Relaxed structures from a DFT study of interstitial H near the interface of HfO2/SiO2 on Si0.75Ge0.25(001) strained to Si

They can include metastable forms and reference structures, such as a clean host or a free molecule. Learned potentials proposed many of the starting structures, and made any amorphous part.

A periodic cell (Ge22H5Hf33O130Si100, charge +1), relaxed in r2SCAN:
290
Lattice="10.8885 0 0 0 10.8885 0 1.0626 -0.3853 38.1647" pbc="T T T"
O 2.845 2.769 0.093
O 8.314 8.14 0.143
Si 4.051 3.866 0.223
Si 9.48 9.274 0.203
Si 1.595 1.753 0.326
Si 2.002 7.061 0.292
Si 4.074 9.394 0.281
Si 7.209 6.982 0.403
Si 7.506 1.807 0.485
Si 9.146 3.577 0.486
Ge 2.829 0.061 1.541
Si 0.248 8.14 1.5
Si 8.519 0.056 1.636
Si 5.681 2.778 1.609
Si 3.074 5.51 1.639
Ge 5.591 8.182 1.631
Ge 8.306 5.392 1.737
Ge 0.068 2.756 1.766
Si 4.297 1.378 2.937
Ge 1.56 4.214 2.994
Si 9.812 6.793 2.962
Si 1.523 9.524 2.97
Ge 7.023 9.618 2.967
Si 6.918 4.093 3.136
Si 4.338 6.809 3.111
Si 9.769 1.296 3.176
Ge 8.405 8.164 4.346
Si 5.616 0.043 4.372
Ge 2.933 2.739 4.355
Si 8.348 2.716 4.428
Si 0.204 5.509 4.434
Si 2.914 8.202 4.369
Si 0.262 -0.043 4.469
Si 5.652 5.475 4.515
Si 1.591 1.37 5.802
Si 6.978 1.368 5.753
Si 4.259 4.106 5.785
Si 9.737 4.098 5.778
Si 7.044 6.834 5.822
Si 1.569 6.855 5.754
Si 9.744 9.522 5.774
Si 4.288 9.55 5.767
Ge 8.359 0.006 7.136
Ge 5.612 2.716 7.143
Si 2.969 0.044 7.164
Si 0.211 2.734 7.158
Ge 2.906 5.483 7.161
Si 8.412 5.474 7.168
Ge 11.072 8.149 7.169
Si 5.659 8.197 7.165
Si 9.74 1.372 8.527
Si 1.543 4.105 8.549
Ge 7 4.119 8.535
Si 4.317 6.821 8.544
Ge 1.573 9.568 8.541
Si 4.295 1.37 8.587
Si 9.726 6.799 8.597
Si 7.011 9.539 8.56
Si 5.693 0.028 9.936
Si 11.043 0.004 9.911
Ge 8.357 2.702 9.949
Si 2.947 2.791 9.901
Si 5.63 5.463 9.94
Si 8.366 8.186 9.939
Si 11.094 5.448 9.951
Ge 2.963 8.175 9.957
Si 1.556 1.395 11.139
Si 9.705 4.107 11.289
Si 1.559 6.806 11.328
Si 6.986 6.827 11.275
Si 4.371 9.565 11.292
Si 7.001 1.345 11.399
Si 4.307 4.111 11.356
Si 9.7 9.543 11.35
Ge 2.962 0.108 12.519
Ge 11.057 2.655 12.553
Si 2.962 5.518 12.702
Ge 8.325 5.477 12.689
Ge 5.685 8.175 12.742
Si 11.102 8.187 12.684
Si 8.349 -0.018 12.795
Si 5.649 2.725 12.766
Ge 1.56 4.061 13.903
Si 1.652 9.595 13.887
Si 4.288 1.327 14.097
Si 9.775 1.314 14.077
Si 9.763 6.822 14.074
Si 7.003 4.079 14.161
Si 4.211 6.92 14.176
Ge 7.022 9.536 14.335
Si 0.548 0.169 15.315
Si 2.638 2.494 15.255
Si 10.923 5.195 15.265
Si 8.72 2.946 15.352
Si 5.743 5.666 15.404
Si 3.256 8.773 15.377
Si 5.057 10.416 15.428
Si 8.345 7.922 15.595
O 1.57 1.365 15.768
O 9.808 4.096 15.824
O 7.041 6.765 16.026
H 0.793 5.826 16.364
O 3.062 3.31 16.593
O 8.172 2.163 16.674
O 11.174 10.222 16.709
H 5.318 -0.054 16.835
O 2.475 8.647 16.842
O 5.141 5.425 16.896
H 6.951 6.781 16.995
O 8.865 8.053 17.148
Si 1.271 9.359 17.697
O 6.452 3.52 18.012
Si 2.57 3.37 18.138
Si 7.842 2.687 18.175
O 1.046 3.967 18.23
O 10 5.894 18.161
Si 5.302 4.615 18.3
Si 9.791 7.483 18.394
O 11.218 8.227 18.37
O 9.201 3.457 18.654
O 2.668 1.892 18.75
O 3.809 4.218 18.8
Si 10.481 4.474 18.826
O 1.944 10.264 18.847
O 7.412 1.485 19.132
O 5.977 5.559 19.426
Si 2.053 0.753 19.708
O 8.991 7.739 19.796
O 11.439 1.273 20.058
O 6.649 10.053 20.15
Si 7.513 0.529 20.427
O 10.715 4.731 20.385
O 9.114 0.256 20.584
O 2.92 0.562 21.045
Si 6.394 5.191 20.968
Si 10.37 1.028 21.224
O 7.831 4.52 21.223
Si 9.189 7.996 21.4
Hf 5.981 8.807 21.514
O 5.273 4.167 21.572
O 6.392 6.669 21.648
O 10.373 8.95 21.726
O 7.064 1.194 21.816
O 3.236 5.752 21.816
Hf 9.71 4.458 22.011
O 4.126 8.221 21.994
O 10.014 2.416 22.058
O 9.31 6.578 22.233
O 7.859 8.581 22.229
O 2.86 3.129 22.32
Si 3.882 4.365 22.347
O 1.534 7.687 22.314
O 11.013 0.272 22.504
Si 3.002 7.183 22.522
O 5.35 10.294 22.753
Hf 3.155 1.026 22.963
O 11.29 4.808 23.304
Hf 0.683 9.227 23.29
Hf 7.58 6.647 23.503
O 2.572 9.946 23.453
Hf 6.57 0.846 23.716
O 4.902 1.965 23.759
O 1.583 1.805 23.885
O 3.834 4.605 24.001
O 6.466 5.016 23.963
Hf 10.428 1.531 24.133
O 8.856 4.862 24.104
O 8.4 1.98 24.166
O 3.345 7.216 24.196
O 5.87 7.629 24.171
Hf 1.844 3.82 24.335
Hf 4.418 9.202 24.311
O 11.456 7.82 24.823
Hf 10.427 6.024 24.903
O 8.731 7.45 24.95
O 10.632 10.592 24.899
Hf 5.033 5.926 25.134
O 6.215 10.142 25.059
O 3.711 0.329 25.217
Hf 7.492 3.606 25.169
O 10.997 3.07 25.417
O 1.379 5.473 25.625
O 6.578 1.667 25.716
Hf 4.54 2.196 25.9
O 2.713 3.003 26.055
O 5.581 4.012 26.07
Hf 2.15 7.309 26.175
O 3.711 8.766 26.203
O 6.696 6.267 26.467
O 3.757 6.018 26.66
O 8.596 9.762 26.686
O 9.787 5.986 26.771
Hf 6.81 -0.258 26.931
O 1.45 0.769 27.008
Hf 8.293 7.581 26.95
O 1.273 9.111 27.032
Hf 10.513 10.413 26.957
O 7.99 3.751 27.058
Hf 3.009 10.466 27.078
O 9.918 1.447 27.188
Hf 0.931 2.708 27.322
O 4.688 0.871 27.514
O 6.493 8.798 27.719
Hf 6.503 4.908 28.042
O 1.94 6.893 28.23
O 9.965 7.935 28.184
O 7.264 1.122 28.355
O 10.383 3.906 28.361
Hf 8.87 2.488 28.538
O 2.239 3.777 28.477
O 4.904 3.644 28.584
Hf 3.371 5.46 28.649
O 8.013 6.167 28.701
Hf 9.946 5.845 28.917
O 5.219 6.37 29.001
O 2.759 9.714 29.032
O 10.612 10.325 29.035
Hf 0.825 8.502 29.142
Hf 5.595 1.872 29.364
O 0.916 1.857 29.503
O 7.292 3.465 29.558
Hf 5.762 8.31 29.552
O 5.407 10.467 29.813
O 3.726 1.496 30.054
O 11.063 6.925 30.275
O 9.27 1.874 30.431
Hf 2.35 2.955 30.361
O 2.907 5.097 30.536
O 7.377 8.187 30.53
Hf 10.892 0.48 30.747
Hf 3.608 10.351 30.681
O 9.528 4.661 30.892
O 4.396 8.455 31.046
O 0.904 9.351 31.048
O 5.843 2.5 31.393
Hf 7.92 3.236 31.553
O 1.94 0.848 31.758
O 1.046 3.681 31.806
Si 10.567 4.496 32.111
Si 7.702 8.393 32.1
O 3.491 3.367 32.232
O 7.065 4.92 32.23
Hf 11.154 7.858 32.304
O 9.871 0.086 32.435
O 2.384 7.201 32.417
O 9.162 7.832 32.37
O 7.452 9.942 32.465
Hf 2.505 5.174 32.615
Si 4.824 2.591 32.67
O 7.794 1.697 32.786
O 11.224 5.803 32.782
O 6.488 7.581 32.916
O 3.205 9.827 32.855
O 4.257 1.105 33.039
Si 8.396 0.237 33.077
Si 2.742 0.465 33.146
O 4.713 5.931 33.097
Hf 4.045 7.939 33.119
O 9.745 3.575 33.208
Si 6.363 5.927 33.245
O 5.433 3.31 34.004
O 11.193 8.71 34.095
O 1.919 0.771 34.464
O 2.426 5.176 34.578
O 8.251 0.052 34.701
O 7.174 5.827 34.66
Si 9.967 3.423 34.869
O 3.405 7.591 34.976
O 11.495 2.874 35.211
O 8.778 2.495 35.416
O 9.629 4.902 35.415
O 9.25 7.459 35.404
O 3.478 2.535 35.486
Si 5.105 2.788 35.529
Si 10.751 8.125 35.523
Si 1.946 1.955 35.581
Si 8.481 6.048 35.611
Si 2.428 6.428 35.598
Si 7.795 1.227 35.709
O 6.182 1.555 35.67
O 11.811 6.961 35.891
O 5.44 3.783 36.784
O 10.81 9.201 36.773
O 1.85 1.267 37.048
O 2.842 5.854 37.069
O 7.87 5.971 37.118
O 8.118 0.762 37.216
H 5.794 9.583 37.243
H 10.713 3.635 37.339
O 4.021 7.911 37.975

A periodic cell (Ge22H5Hf33O130Si100, charge -1), relaxed in r2SCAN:
290
Lattice="10.8885 0 0 0 10.8885 0 1.0626 -0.3853 38.1647" pbc="T T T"
O 2.841 2.778 0.069
O 8.31 8.148 0.115
Si 4.048 3.874 0.226
Si 9.477 9.282 0.202
Si 1.596 1.76 0.336
Si 1.999 7.07 0.3
Si 4.068 9.401 0.281
Si 7.206 6.993 0.406
Si 7.504 1.814 0.493
Si 9.144 3.585 0.487
Ge 2.83 0.07 1.545
Si 0.245 8.153 1.502
Si 8.518 0.064 1.638
Si 5.677 2.789 1.61
Si 3.073 5.52 1.641
Ge 5.59 8.196 1.631
Ge 8.307 5.405 1.735
Ge 0.069 2.771 1.768
Si 4.295 1.392 2.942
Ge 1.56 4.228 3.001
Si 9.81 6.807 2.966
Si 1.519 9.538 2.973
Ge 7.021 9.63 2.973
Si 6.916 4.108 3.134
Si 4.336 6.823 3.113
Si 9.767 1.31 3.178
Si 5.616 0.06 4.376
Si 8.344 2.732 4.429
Ge 2.935 2.754 4.362
Si 0.206 5.527 4.438
Si 2.912 8.218 4.372
Ge 8.405 8.178 4.353
Si 0.259 -0.027 4.473
Si 5.653 5.49 4.516
Si 1.589 1.387 5.806
Si 6.975 1.389 5.759
Si 4.261 4.124 5.789
Si 9.735 4.116 5.779
Si 7.042 6.849 5.825
Si 1.567 6.875 5.762
Si 9.742 9.54 5.781
Si 4.286 9.569 5.77
Ge 8.357 0.027 7.142
Si 2.968 0.064 7.169
Ge 5.612 2.739 7.154
Si 0.206 2.751 7.16
Ge 2.909 5.503 7.165
Si 8.416 5.498 7.172
Si 5.658 8.216 7.166
Ge 11.071 8.171 7.18
Si 9.739 1.39 8.536
Si 1.537 4.128 8.544
Ge 7.012 4.143 8.539
Si 4.319 6.844 8.549
Si 4.288 1.393 8.597
Si 9.72 6.828 8.611
Ge 1.57 9.596 8.551
Si 7.007 9.559 8.563
Si 5.692 0.048 9.939
Si 11.039 0.024 9.93
Si 2.93 2.815 9.902
Si 5.649 5.496 9.938
Ge 8.364 2.724 9.957
Si 11.092 5.467 9.951
Ge 2.961 8.2 9.961
Si 8.362 8.224 9.955
Si 1.531 1.436 11.159
Si 4.315 4.136 11.326
Si 9.716 4.128 11.298
Si 1.555 6.829 11.327
Si 6.992 6.862 11.294
Si 4.372 9.583 11.299
Si 7.013 1.354 11.399
Si 9.69 9.581 11.385
Ge 2.947 0.13 12.51
Ge 11.017 2.662 12.606
Si 5.657 2.753 12.726
Ge 8.34 5.494 12.689
Si 3.005 5.565 12.67
Si 11.083 8.186 12.701
Si 8.379 0.062 12.846
Ge 5.684 8.213 12.765
Ge 1.607 4.102 13.838
Si 1.605 9.642 13.876
Si 4.295 1.355 14.066
Si 6.979 4.115 14.113
Si 9.75 6.829 14.115
Si 9.653 1.49 14.213
Si 4.218 6.932 14.195
Ge 7.051 9.565 14.341
Si 2.639 2.519 15.213
Si 0.477 0.241 15.283
Si 11.026 5.225 15.25
Si 3.233 8.806 15.33
Si 5.833 5.747 15.416
Si 5.053 10.435 15.387
Si 8.6 3.27 15.62
Si 8.229 7.846 15.621
O 1.577 1.384 15.719
O 10.11 3.994 15.842
O 6.986 6.824 15.852
H 0.923 5.906 16.311
O 3.048 3.309 16.576
H 7.984 4.362 16.552
O 8.185 2.058 16.707
O 11.165 10.279 16.696
H 5.275 -0.02 16.798
O 2.453 8.67 16.807
O 5.179 5.312 16.852
O 8.858 8.06 17.137
Si 1.246 9.381 17.648
Si 2.573 3.383 18.116
Si 7.831 2.67 18.162
O 6.351 3.362 18.19
O 1.046 3.953 18.248
O 10.035 5.9 18.153
Si 5.304 4.582 18.273
Si 9.776 7.486 18.348
O 11.195 8.263 18.359
O 9.188 3.448 18.701
O 2.68 1.906 18.753
O 3.787 4.246 18.792
Si 10.47 4.464 18.787
O 1.94 10.261 18.827
O 7.525 1.436 19.156
O 5.966 5.524 19.431
Si 2.054 0.749 19.665
O 9.019 7.711 19.805
O 11.439 1.262 20.048
O 6.675 10.025 20.163
Si 7.551 0.498 20.432
O 10.707 4.721 20.37
O 9.136 0.179 20.678
Si 6.374 5.143 20.947
O 2.912 0.551 21.024
Si 10.4 0.994 21.226
O 7.816 4.503 21.28
Si 9.195 7.952 21.396
Hf 5.994 8.75 21.468
O 5.266 4.117 21.587
O 6.357 6.613 21.665
O 7.073 1.171 21.819
O 3.236 5.724 21.831
O 10.345 8.925 21.798
Hf 9.717 4.427 21.969
O 10.032 2.376 22.077
O 4.138 8.197 22.064
O 7.843 8.511 22.222
O 2.83 3.111 22.326
Si 3.875 4.328 22.345
O 9.329 6.54 22.253
O 1.538 7.664 22.325
O 11.095 0.258 22.5
Si 3.001 7.149 22.539
O 5.396 10.228 22.74
Hf 3.126 1 22.928
O 11.282 4.777 23.31
Hf 0.692 9.207 23.299
Hf 7.57 6.577 23.476
O 2.59 9.923 23.457
Hf 6.566 0.809 23.691
O 4.884 1.911 23.736
O 1.595 1.786 23.918
O 3.834 4.557 24.009
O 6.455 4.957 23.988
Hf 10.434 1.513 24.114
O 8.849 4.824 24.123
O 8.404 1.939 24.18
O 3.333 7.165 24.216
O 5.87 7.564 24.202
Hf 1.838 3.798 24.335
Hf 4.436 9.151 24.284
O 11.45 7.799 24.833
Hf 10.417 6.001 24.884
O 8.708 7.409 24.941
O 10.627 10.573 24.896
Hf 5.029 5.882 25.146
O 6.211 10.105 25.058
O 3.71 0.3 25.236
Hf 7.498 3.566 25.173
O 10.989 3.039 25.424
O 1.365 5.448 25.629
O 6.565 1.634 25.705
Hf 4.526 2.162 25.87
O 2.707 2.985 26.071
O 5.579 3.974 26.105
Hf 2.145 7.283 26.172
O 3.705 8.735 26.193
O 6.683 6.243 26.491
O 3.747 5.984 26.673
O 8.595 9.736 26.68
O 9.777 5.966 26.765
Hf 8.288 7.55 26.932
Hf 10.514 10.388 26.948
Hf 6.814 10.615 26.913
O 1.447 0.743 27.016
O 1.273 9.09 27.033
O 7.986 3.725 27.069
Hf 3.015 10.441 27.063
O 9.915 1.419 27.2
Hf 0.932 2.684 27.316
O 4.679 0.871 27.52
O 6.481 8.792 27.719
Hf 6.498 4.884 28.052
O 1.932 6.872 28.235
O 9.966 7.915 28.175
O 7.256 1.104 28.352
O 10.38 3.884 28.361
Hf 8.867 2.466 28.537
O 2.227 3.764 28.486
O 4.89 3.651 28.633
Hf 3.371 5.441 28.657
O 8.015 6.14 28.707
Hf 9.947 5.827 28.904
O 5.214 6.365 29.012
O 2.763 9.687 29.032
O 10.608 10.304 29.036
Hf 0.824 8.482 29.137
Hf 5.585 1.852 29.361
O 0.914 1.838 29.513
Hf 5.755 8.303 29.547
O 7.288 3.439 29.563
O 5.399 10.46 29.825
O 3.717 1.48 30.06
O 11.054 6.91 30.274
O 9.267 1.852 30.434
Hf 2.346 2.942 30.362
O 2.891 5.087 30.545
O 7.373 8.182 30.525
Hf 10.888 0.461 30.744
Hf 3.594 10.335 30.682
O 9.527 4.638 30.893
O 0.909 9.334 31.047
O 4.393 8.444 31.051
O 5.839 2.479 31.398
Hf 7.916 3.217 31.552
O 1.935 0.828 31.764
O 1.042 3.659 31.814
Si 10.563 4.477 32.112
Si 7.7 8.379 32.095
O 3.489 3.354 32.233
O 7.062 4.905 32.226
Hf 11.153 7.842 32.3
O 9.869 0.068 32.439
O 2.38 7.186 32.419
O 9.16 7.817 32.361
O 7.452 9.926 32.472
Hf 2.499 5.157 32.621
Si 4.821 2.576 32.673
O 7.793 1.68 32.785
O 11.221 5.786 32.779
O 6.487 7.566 32.909
O 3.201 9.812 32.862
O 4.252 1.091 33.044
Si 8.396 0.222 33.083
O 4.713 5.917 33.098
Hf 4.042 7.925 33.118
Si 2.738 0.45 33.152
O 9.739 3.563 33.211
Si 6.363 5.912 33.244
O 5.432 3.299 34.002
O 11.186 8.704 34.086
O 1.914 0.76 34.469
O 2.427 5.172 34.582
O 8.247 0.043 34.706
O 7.175 5.817 34.655
Si 9.964 3.415 34.874
O 3.403 7.584 34.973
O 11.493 2.866 35.202
O 8.77 2.488 35.408
O 9.625 4.897 35.41
O 9.248 7.453 35.388
O 3.474 2.529 35.473
Si 5.102 2.783 35.533
Si 10.746 8.123 35.52
Si 1.943 1.946 35.587
Si 8.478 6.045 35.615
Si 2.426 6.424 35.604
Si 7.79 1.22 35.716
O 6.177 1.546 35.665
O 11.805 6.955 35.874
O 5.439 3.784 36.775
O 10.81 9.202 36.762
O 1.85 1.264 37.049
O 2.836 5.859 37.072
O 7.866 5.976 37.114
O 8.117 0.762 37.218
H 5.78 9.587 37.235
H 10.701 3.629 37.33
O 4.018 7.917 37.963

A periodic cell (Ge22H5Hf33O130Si100, charge -1), relaxed in r2SCAN:
290
Lattice="10.8885 0 0 0 10.8885 0 1.0626 -0.3853 38.1647" pbc="T T T"
O 2.815 2.798 0.086
O 8.281 8.169 0.123
Si 4.028 3.887 0.224
Si 9.456 9.295 0.195
Si 1.573 1.774 0.337
Si 1.976 7.082 0.297
Si 4.04 9.419 0.282
Si 7.182 7.007 0.398
Si 7.481 1.826 0.492
Si 9.118 3.6 0.488
Si 0.217 8.163 1.5
Ge 2.803 0.086 1.55
Si 8.495 0.078 1.637
Si 5.653 2.8 1.611
Si 3.049 5.535 1.641
Ge 5.562 8.209 1.626
Ge 8.278 5.42 1.735
Ge 10.93 2.784 1.767
Si 4.265 1.409 2.944
Ge 1.529 4.245 2.998
Si 9.777 6.824 2.966
Si 1.487 9.553 2.972
Ge 6.99 9.647 2.968
Si 6.885 4.126 3.135
Si 4.306 6.841 3.112
Si 9.736 1.327 3.179
Si 5.583 0.075 4.375
Si 8.313 2.749 4.43
Ge 2.9 2.771 4.362
Si 0.171 5.543 4.437
Si 2.879 8.234 4.371
Ge 8.369 8.195 4.351
Si 0.226 -0.011 4.473
Si 5.619 5.508 4.515
Si 1.552 1.405 5.807
Si 6.939 1.408 5.757
Si 4.223 4.145 5.788
Si 9.698 4.136 5.782
Si 1.531 6.893 5.759
Si 7.003 6.87 5.827
Si 4.249 9.587 5.771
Si 9.705 9.558 5.778
Ge 8.319 0.045 7.139
Si 2.928 0.082 7.17
Ge 5.573 2.758 7.152
Si 11.059 2.772 7.162
Ge 2.868 5.521 7.164
Si 8.37 5.514 7.174
Si 5.616 8.236 7.17
Ge 11.033 8.189 7.176
Si 9.694 1.414 8.532
Ge 6.959 4.166 8.547
Si 4.247 1.415 8.593
Si 1.5 4.149 8.551
Si 9.678 6.845 8.603
Si 4.272 6.862 8.551
Ge 1.529 9.612 8.551
Si 6.965 9.585 8.564
Si 10.992 0.048 9.919
Si 5.646 0.077 9.94
Si 2.898 2.838 9.909
Si 8.315 8.236 9.945
Ge 8.317 2.747 9.957
Si 5.588 5.514 9.95
Si 11.046 5.489 9.951
Ge 2.916 8.215 9.966
Si 1.494 1.45 11.148
Si 9.659 4.158 11.298
Si 1.499 6.849 11.332
Si 6.937 6.886 11.288
Si 4.333 9.604 11.293
Si 6.95 1.401 11.406
Si 4.259 4.16 11.362
Si 9.642 9.599 11.363
Ge 2.91 0.15 12.499
Ge 10.999 2.706 12.582
Ge 8.28 5.527 12.689
Si 2.918 5.578 12.701
Si 11.028 8.222 12.692
Si 8.287 0.043 12.81
Si 5.615 2.793 12.779
Ge 5.638 8.236 12.763
Ge 1.525 4.114 13.91
Si 1.585 9.645 13.862
Si 4.234 1.369 14.069
Si 9.684 1.391 14.116
Si 9.673 6.886 14.098
Si 6.926 4.196 14.173
Si 4.188 6.935 14.175
Ge 7 9.582 14.361
Si 10.877 5.263 15.247
Si 0.479 0.216 15.294
Si 2.598 2.528 15.252
Si 3.202 8.794 15.322
Si 8.618 3.072 15.367
Si 4.995 10.452 15.392
Si 5.749 5.797 15.507
O 1.514 1.401 15.734
Si 8.18 7.871 15.663
O 9.782 4.154 15.819
O 6.877 6.931 15.873
H 0.764 5.889 16.337
O 3.072 3.287 16.581
O 7.996 2.357 16.685
O 11.128 10.259 16.686
H 5.216 0 16.8
O 4.882 5.399 16.817
O 2.409 8.653 16.783
O 8.858 8.03 17.157
H 6.971 4.886 17.34
Si 1.235 9.386 17.652
Si 2.727 3.456 18.158
Si 5.614 4.644 18.153
O 10.086 5.904 18.201
Si 7.856 2.683 18.272
O 1.156 4.025 18.265
Si 9.785 7.479 18.384
O 11.186 8.292 18.386
O 6.357 3.201 18.637
O 9.271 3.454 18.663
O 2.706 1.956 18.776
O 3.998 4.233 18.755
Si 10.561 4.467 18.817
O 1.965 10.304 18.765
O 7.831 1.262 19.041
O 6.024 5.629 19.437
Si 2.071 0.78 19.639
O 9.035 7.712 19.836
O 11.434 1.238 20.02
O 6.743 9.984 20.13
Si 7.623 0.451 20.402
O 10.759 4.693 20.405
O 9.17 0.112 20.82
Si 6.402 5.13 20.916
O 2.916 0.535 20.998
Si 10.453 0.966 21.247
O 7.851 4.49 21.27
Si 9.222 7.938 21.43
Hf 6.039 8.698 21.422
O 5.305 4.111 21.587
O 7.053 1.198 21.72
O 6.395 6.581 21.703
O 3.255 5.702 21.833
O 10.373 8.906 21.839
Hf 9.732 4.405 21.983
O 10.084 2.352 22.09
O 4.188 8.168 22.079
O 7.865 8.493 22.237
O 2.844 3.1 22.307
Si 3.906 4.305 22.326
O 9.36 6.521 22.273
O 1.584 7.661 22.316
O 11.215 0.257 22.498
Si 3.039 7.127 22.54
O 5.484 10.172 22.701
Hf 3.11 0.995 22.898
O 11.306 4.773 23.318
Hf 0.746 9.194 23.306
O 2.65 9.907 23.446
Hf 7.587 6.545 23.484
Hf 6.592 0.807 23.612
O 4.888 1.865 23.688
O 1.626 1.798 23.942
O 3.868 4.519 24.002
O 6.48 4.922 24.008
Hf 10.469 1.507 24.118
O 8.43 1.916 24.147
O 8.875 4.802 24.128
O 3.363 7.135 24.217
O 5.9 7.533 24.235
Hf 1.866 3.805 24.336
Hf 4.489 9.129 24.26
O 11.484 7.789 24.834
Hf 10.44 5.994 24.882
O 8.735 7.395 24.944
O 10.661 10.564 24.889
O 6.23 10.114 25.027
O 3.717 0.299 25.241
Hf 7.522 3.539 25.178
Hf 5.048 5.854 25.152
O 11.002 3.035 25.427
O 1.387 5.441 25.636
O 6.578 1.631 25.657
Hf 4.539 2.147 25.832
O 2.728 2.986 26.078
O 5.6 3.955 26.128
Hf 2.176 7.278 26.172
O 3.728 8.732 26.175
O 6.703 6.234 26.502
O 3.77 5.974 26.68
O 8.619 9.726 26.663
O 9.798 5.956 26.766
Hf 6.845 -0.271 26.876
Hf 8.308 7.54 26.925
Hf 10.537 10.378 26.942
O 1.465 0.738 27.021
O 1.298 9.086 27.03
O 8.006 3.713 27.074
Hf 3.04 10.439 27.05
O 9.929 1.408 27.191
Hf 0.953 2.68 27.311
O 4.695 0.89 27.51
O 6.492 8.81 27.708
Hf 6.516 4.878 28.056
O 1.954 6.87 28.236
O 9.989 7.912 28.168
O 7.265 1.102 28.329
O 10.396 3.873 28.363
Hf 8.885 2.454 28.53
O 2.238 3.765 28.49
O 4.899 3.671 28.666
Hf 3.397 5.437 28.662
O 8.038 6.13 28.713
Hf 9.968 5.82 28.896
O 5.233 6.376 29.015
O 2.786 9.68 29.028
O 10.625 10.299 29.033
Hf 0.845 8.477 29.131
Hf 5.593 1.846 29.347
O 0.924 1.834 29.518
Hf 5.766 8.317 29.534
O 7.302 3.422 29.561
O 5.408 10.472 29.827
O 3.725 1.481 30.058
O 11.068 6.909 30.274
O 9.274 1.838 30.434
Hf 2.355 2.942 30.361
O 2.893 5.093 30.55
O 7.384 8.197 30.514
Hf 10.897 0.456 30.74
Hf 3.601 10.339 30.678
O 9.537 4.628 30.895
O 0.927 9.332 31.044
O 4.411 8.452 31.053
O 5.85 2.469 31.399
Hf 7.925 3.208 31.543
O 1.946 0.827 31.766
O 1.053 3.655 31.822
Si 10.573 4.473 32.114
Si 7.709 8.381 32.085
O 3.501 3.356 32.23
O 7.069 4.897 32.223
Hf 11.16 7.84 32.288
O 9.881 0.062 32.442
O 2.387 7.187 32.419
O 9.167 7.814 32.353
O 7.461 9.924 32.479
Hf 2.507 5.157 32.616
Si 4.831 2.575 32.669
O 7.807 1.68 32.793
O 11.229 5.785 32.78
O 6.498 7.561 32.896
O 3.211 9.813 32.869
Si 8.408 0.22 33.083
O 4.257 1.096 33.057
O 4.719 5.917 33.095
Hf 4.051 7.927 33.107
Si 2.745 0.451 33.153
O 9.748 3.565 33.218
Si 6.369 5.91 33.232
O 5.434 3.303 34.003
O 11.188 8.704 34.08
O 1.916 0.763 34.469
O 2.43 5.174 34.584
O 7.178 5.817 34.649
O 8.255 0.045 34.71
Si 9.965 3.42 34.876
O 3.412 7.587 34.972
O 11.493 2.871 35.214
O 8.773 2.493 35.418
O 9.625 4.899 35.42
O 9.249 7.455 35.39
O 3.474 2.53 35.483
Si 5.1 2.786 35.529
Si 10.747 8.127 35.512
Si 1.942 1.949 35.584
Si 8.476 6.048 35.608
Si 2.43 6.432 35.596
Si 7.79 1.225 35.712
O 6.178 1.552 35.668
O 11.811 6.966 35.88
O 5.43 3.786 36.779
O 10.799 9.206 36.76
O 1.839 1.268 37.051
O 2.833 5.867 37.072
O 7.855 5.986 37.109
O 8.105 0.768 37.221
H 5.75 9.609 37.238
H 10.682 3.649 37.335
O 3.984 7.94 37.972
